Relaxed point defects in BaWO4 (I41/a)

Each is one defect in a periodic cell, named by the atoms that it adds and removes. Nearby atoms may have rearranged, and its site needn't be the most stable one. Unless it was free, the lattice is the bulk crystal's, which may come from another functional.

One interstitial H atom (Ba10HO40W10, atomic moments summing to 0.8 μB), loosely relaxed in r2SCAN:
61
Lattice="8.4661 2.822 -6.3415 -2.822 8.4661 -6.3415 8.4661 2.822 6.3415" pbc="T T T"
O 6.581 11.543 -10.072
H 7.513 11.89 -10.05
O 7.76 8.386 -8.952
O 9.104 11.473 -8.947
W 8.44 7.066 -7.949
Ba 5.655 9.902 -7.943
O 7.134 6.361 -6.955
O 4.122 7.763 -6.992
O 9.742 7.753 -6.936
O 7.162 3.467 -5.91
O 1.544 9.107 -5.781
O 7.145 9.173 -5.77
O 4.131 10.55 -5.75
O 9.737 10.608 -5.775
O 4.138 4.917 -5.749
O 9.898 4.811 -5.611
W 2.836 4.208 -4.751
W 8.304 4.308 -4.816
Ba 0.06 6.932 -4.849
Ba 11.226 7.004 -4.771
Ba 5.573 7.097 -4.784
W 2.802 9.865 -4.765
W 8.44 9.893 -4.767
Ba 11.289 12.699 -4.757
O 2.126 5.522 -3.762
O 7.663 5.665 -3.847
O 9.158 8.601 -3.763
O 7.724 11.183 -3.76
O 13.409 11.209 -3.784
O 3.53 2.913 -3.736
O 3.486 8.577 -3.731
O 12.005 8.612 -2.672
O 0.686 2.938 -2.598
O 6.368 2.941 -2.605
O 4.906 5.523 -2.583
O 6.304 8.565 -2.615
O 10.543 11.192 -2.61
O 10.578 5.589 -2.471
W 5.625 4.22 -1.593
Ba 2.794 7.047 -1.579
Ba 8.417 7.056 -1.621
Ba 14.081 7.063 -1.622
W 5.61 9.858 -1.596
W 11.28 9.881 -1.646
Ba 2.761 1.399 -1.538
W 11.291 4.273 -1.501
O 4.339 3.493 -0.585
O 6.932 4.927 -0.598
O 4.329 9.12 -0.588
O 10.007 9.119 -0.643
O 6.952 10.514 -0.616
O 9.997 3.527 -0.519
O 12.631 4.955 -0.54
O 4.32 6.327 0.582
O 9.995 6.335 0.585
O 6.931 7.728 0.562
Ba 8.435 4.231 1.594
W 5.619 7.052 1.572
O 4.895 2.712 2.547
O 6.346 5.773 2.585
O 7.725 2.701 3.75

One interstitial H atom (Ba28HO112W28, charge +1), loosely relaxed in r2SCAN:
169
Lattice="0 -5.6441 -12.6831 -2.822 14.1102 -6.3415 14.1102 -2.822 6.3415" pbc="T T T"
O -1.933 8.575 -16.396
H -0.975 8.7 -16.004
O 0.383 8.65 -15.367
O 0.721 2.944 -15.279
O -0.675 5.56 -15.286
W 0 -1.412 -14.258
W 0.012 4.245 -14.28
Ba 2.818 7.048 -14.255
O 1.301 -0.705 -13.257
O -1.3 3.547 -13.289
O 4.35 3.526 -13.27
O 6.957 4.944 -13.268
O 1.31 4.951 -13.272
O -1.342 9.224 -13.201
O 1.276 -3.483 -12.091
O 4.335 0.706 -12.095
O 1.301 2.123 -12.102
O 6.948 2.122 -12.099
O -1.31 6.342 -12.099
O 10.055 6.337 -12.063
O 4.358 6.352 -12.1
O 1.27 7.79 -12.14
W 0.027 -4.204 -11.084
W 5.574 -4.246 -11.096
Ba 2.829 -1.359 -11.085
W -0.002 1.417 -11.101
W 5.645 1.412 -11.1
Ba 2.828 4.233 -11.099
Ba 8.451 4.216 -11.096
W -0.005 7.063 -11.113
W 5.67 7.052 -11.104
O 6.247 -5.557 -10.083
O 4.858 -2.953 -10.086
O 0.699 0.112 -10.098
O 6.349 0.105 -10.103
O 11.999 0.125 -10.1
O -0.708 2.72 -10.102
O 4.949 2.718 -10.098
O 10.602 2.737 -10.113
O 0.723 5.774 -10.113
O 6.389 5.761 -10.095
O -0.72 8.359 -10.11
O 4.97 8.357 -10.103
O 9.323 5.811 -9.004
O 9.16 -5.542 -8.94
O 7.729 -2.949 -8.945
O 3.536 0.117 -8.918
O 9.171 0.114 -8.938
O 2.116 2.717 -8.924
O 7.775 2.727 -8.924
O 3.545 5.757 -8.933
O 2.13 8.36 -8.941
O 7.82 8.368 -8.947
O -2.094 11.418 -8.909
O 2.042 -2.848 -8.832
W 8.539 7.058 -7.97
Ba 0.003 9.835 -7.96
W 8.456 -4.237 -7.94
Ba 5.657 -1.406 -7.933
Ba 11.289 -1.399 -7.937
Ba -0.037 -1.332 -7.893
W 2.826 1.421 -7.918
W 8.467 1.411 -7.93
Ba 0.002 4.245 -7.929
Ba 5.649 4.243 -7.926
Ba 11.279 4.168 -7.886
W 2.837 7.06 -7.933
Ba 5.681 9.868 -7.931
W 2.76 -4.149 -7.85
O 7.242 6.324 -6.983
O 1.551 11.937 -7.003
O 7.163 -4.955 -6.936
O 12.82 -4.959 -6.907
O 4.177 -3.556 -6.949
O 9.762 -3.524 -6.949
O 1.528 0.709 -6.911
O 7.162 0.704 -6.936
O 4.129 2.133 -6.924
O 9.774 2.112 -6.926
O 1.53 6.362 -6.933
O -1.522 7.755 -6.925
O 4.142 7.767 -6.935
O 9.805 7.784 -6.942
O 9.796 -6.347 -5.76
O 1.571 -2.151 -5.791
O 7.168 -2.124 -5.768
O 12.806 -2.11 -5.764
O 4.142 -0.71 -5.757
O 9.767 -0.705 -5.762
O 1.521 3.532 -5.756
O 7.177 3.533 -5.755
O 4.128 4.95 -5.755
O 9.787 4.943 -5.756
O 1.53 9.185 -5.751
O -1.524 10.562 -5.792
O 4.156 10.564 -5.768
O 7.182 9.165 -5.748
Ba 0.117 12.503 -4.88
Ba 5.675 -4.247 -4.761
Ba 11.27 -4.197 -4.776
W 2.841 -1.42 -4.761
W 8.462 -1.408 -4.762
Ba 5.653 1.423 -4.765
W 2.825 4.238 -4.757
W 8.483 4.233 -4.756
Ba 5.681 7.039 -4.773
Ba 0.002 7.053 -4.756
W 2.864 9.85 -4.763
Ba 0.004 1.431 -4.737
Ba 11.288 1.398 -4.749
Ba 11.259 7.081 -4.723
W 8.461 9.89 -4.731
O 13.432 -5.725 -3.787
O 3.553 -2.724 -3.766
O 9.179 -2.708 -3.764
O 2.11 -0.126 -3.764
O 7.755 -0.104 -3.763
O 3.529 2.931 -3.757
O 9.182 2.929 -3.754
O 2.109 5.533 -3.753
O 7.776 5.536 -3.755
O 3.564 8.538 -3.773
O 2.175 11.159 -3.752
O 9.174 8.596 -3.723
O 6.41 -2.71 -2.639
O 11.975 -2.699 -2.588
O 4.937 -0.119 -2.623
O 10.566 -0.093 -2.573
O 0.715 2.928 -2.566
O 6.344 2.928 -2.579
O 11.999 2.933 -2.591
O -0.71 5.531 -2.579
O 4.94 5.534 -2.586
O 10.581 5.538 -2.578
O 6.358 8.581 -2.591
O 4.934 11.185 -2.578
W 5.668 -1.425 -1.644
W 11.276 -1.398 -1.577
Ba 2.833 1.402 -1.607
Ba 8.451 1.416 -1.58
W 5.634 4.229 -1.579
W 11.285 4.227 -1.585
Ba 2.827 7.056 -1.594
Ba 8.464 7.054 -1.577
W 5.652 9.88 -1.586
W 11.305 9.89 -1.558
O 9.981 -2.113 -0.572
O 6.936 -0.71 -0.609
O 12.593 -0.706 -0.585
O 4.328 3.52 -0.577
O 9.983 3.518 -0.584
O 6.938 4.933 -0.578
O 9.998 9.183 -0.566
O 1.309 -0.684 -0.538
O 12.596 -3.512 0.624
O 4.275 0.679 0.586
O 9.979 0.702 0.591
O 6.895 2.09 0.604
O 12.587 2.118 0.59
O 9.971 6.346 0.597
Ba 8.435 -1.4 1.579
W 11.284 1.41 1.59
Ba 8.458 4.215 1.582
W 11.285 7.059 1.575
O 10.559 -2.917 2.598
O 11.993 0.111 2.596
O 10.575 2.712 2.59
O 13.42 -2.912 3.793
Ba 11.283 -1.406 4.752

One interstitial H atom (Ba28HO112W28, charge -1), relaxed in r2SCAN:
169
Lattice="0 -5.6441 -12.6831 -2.822 14.1102 -6.3415 14.1102 -2.822 6.3415" pbc="T T T"
Ba -0.087 7.198 -17.478
O -2.494 8.384 -16.734
O 0.706 2.955 -15.296
O -0.71 5.564 -15.294
O 0.666 8.609 -15.277
Ba 2.813 1.411 -14.263
W 5.633 4.238 -14.253
W -0.017 4.251 -14.297
Ba 2.795 7.062 -14.281
O 1.283 -0.723 -13.299
O -1.329 3.541 -13.307
O 4.326 3.526 -13.259
O 1.279 4.948 -13.28
O 6.941 4.934 -13.258
O -1.304 9.15 -13.249
H -0.078 -4.34 -13.071
O 4.341 0.697 -12.101
O 1.278 2.133 -12.123
O 6.932 2.134 -12.099
O 4.254 6.326 -12.08
O -1.326 6.354 -12.106
O 1.277 7.774 -12.109
O 1.715 -3.814 -11.843
O 9.451 6.734 -11.714
W -0.036 -4.224 -11.336
Ba 2.72 -1.503 -11.077
Ba 8.474 -1.404 -11.093
W -0.014 1.43 -11.102
W 5.638 1.411 -11.101
Ba 2.798 4.218 -11.102
Ba 8.546 4.326 -11.064
W 5.575 7.049 -11.111
W -0.019 7.057 -11.107
O 6.391 -5.534 -10.087
O 4.936 -2.955 -10.12
O 6.363 0.113 -10.101
O 12 0.08 -10.109
O 0.723 0.183 -10.062
O 10.553 2.648 -10.06
O -0.737 2.745 -10.126
O 4.913 2.706 -10.096
O 0.692 5.753 -10.112
O 6.346 5.763 -10.134
O -0.726 8.349 -10.093
O 4.894 8.337 -10.07
O -2.173 11.278 -8.986
O 9.203 -5.544 -8.909
O 7.781 -2.948 -8.923
O 3.538 0.106 -8.943
O 9.176 0.1 -8.923
O 2.106 2.716 -8.928
O 7.744 2.708 -8.941
O 3.526 5.753 -8.938
O 7.774 8.31 -8.916
O 2.091 8.354 -8.93
O 2.167 -2.878 -8.792
O 9.088 5.672 -8.76
Ba -0.011 -1.436 -7.975
Ba 11.279 4.245 -7.97
Ba 11.348 -7.083 -7.867
W 8.473 -4.252 -7.91
W 2.846 -4.224 -7.858
Ba 5.65 -1.425 -7.947
Ba 11.285 -1.433 -7.917
W 2.821 1.401 -7.944
W 8.461 1.413 -7.94
Ba -0.009 4.232 -7.943
Ba 5.643 4.229 -7.943
W 2.816 7.055 -7.938
Ba -0.007 9.903 -7.921
Ba 5.65 9.879 -7.93
W 8.417 7.033 -7.84
O 12.763 -4.847 -7.075
O 7.14 -4.945 -6.936
O 4.182 -3.554 -6.875
O 9.762 -3.528 -6.903
O 1.522 0.681 -6.946
O 7.159 0.711 -6.935
O 4.121 2.107 -6.935
O 9.756 2.141 -6.941
O 1.516 6.335 -6.943
O -1.533 7.774 -6.948
O 4.109 7.768 -6.93
O 9.75 7.766 -6.896
O 1.537 11.983 -6.894
O 7.082 6.373 -6.847
O 9.603 -6.304 -5.838
O 1.521 -2.149 -5.768
O 7.172 -2.123 -5.759
O 4.127 -0.72 -5.771
O 9.769 -0.691 -5.765
O 1.517 3.522 -5.77
O 4.118 4.937 -5.766
O 9.736 4.933 -5.76
O 1.52 9.173 -5.775
O 7.157 9.171 -5.753
O 12.809 -2.143 -5.746
O 7.135 3.524 -5.749
O -1.524 10.597 -5.733
O 4.127 10.591 -5.747
Ba 11.362 -4.41 -4.793
W 2.821 -1.428 -4.772
W 8.482 -1.426 -4.76
Ba -0.003 1.406 -4.798
Ba 11.268 1.423 -4.78
W 2.817 4.231 -4.764
Ba 11.263 7.011 -4.774
Ba 0.01 7.086 -4.793
W 2.799 9.907 -4.761
W 8.469 9.872 -4.758
Ba 5.661 -4.233 -4.735
Ba 5.636 1.395 -4.749
W 8.436 4.234 -4.75
Ba 5.593 7.073 -4.729
O 13.767 -5.518 -4.051
O 9.189 -2.738 -3.773
O 2.106 -0.125 -3.78
O 7.765 -0.132 -3.754
O 3.534 2.936 -3.763
O 9.15 2.928 -3.757
O 2.119 5.545 -3.768
O 9.167 8.562 -3.758
O 2.081 11.214 -3.779
O 3.526 -2.715 -3.75
O 7.736 5.539 -3.748
O 3.497 8.612 -3.742
O 0.718 2.979 -2.673
O -0.679 5.624 -2.662
O 11.971 -2.754 -2.616
O 6.35 -2.713 -2.562
O 4.938 -0.114 -2.565
O 10.578 -0.128 -2.622
O 6.347 2.925 -2.568
O 11.979 2.925 -2.594
O 4.93 5.536 -2.575
O 10.542 5.513 -2.597
O 6.334 8.58 -2.579
O 4.929 11.194 -2.563
W -0.002 4.286 -1.688
W 11.312 9.827 -1.683
W 5.652 -1.407 -1.557
W 11.289 -1.434 -1.625
Ba 2.791 1.429 -1.554
Ba 8.472 1.398 -1.589
W 5.646 4.237 -1.573
W 11.273 4.228 -1.593
Ba 8.461 7.08 -1.574
O 1.418 -0.832 -0.773
O 9.99 -2.112 -0.598
O 6.978 -0.708 -0.579
O 12.61 -0.728 -0.646
O 4.351 3.534 -0.567
O 9.983 3.514 -0.583
O 6.956 4.953 -0.583
O 10.026 9.237 -0.587
O 4.466 0.659 0.525
O 12.584 -3.534 0.568
O 9.999 0.694 0.581
O 7.006 2.137 0.598
O 12.592 2.121 0.57
O 9.993 6.34 0.567
Ba 8.492 -1.416 1.604
W 5.696 1.406 1.575
W 11.295 1.414 1.581
W 11.287 7.036 1.59
O 10.589 -2.939 2.591
O 12.01 0.114 2.577
O 10.583 2.712 2.585
O 13.419 -2.986 3.655
